Relaxed surfaces of Ti2AlBe (P4/mmm)

Miller indices refer to the conventional cell with roughly a = 2.9 Å, c = 7.1 Å. A slab's termination, or an adsorbate's site, needn't be the most stable one. Unless it was free, the lattice is the bulk crystal's, which may come from another functional.

A (001) slab (2 Al, 2 Be and 4 Ti atoms, net moment 3.7 μB), relaxed in r2SCAN with the first 3 atoms held:
8
Lattice="2.7565 0 0 0 2.7565 0 0 0 27.9088" pbc="T T F"
Be 0 0 11.183
Ti 1.378 1.378 12.893
Al 0 0 15.015
Al 0 0 7.491
Ti 1.378 1.378 9.486
Ti 1.378 1.378 17.116
Be 0 0 18.833
Ti 1.378 1.378 20.456
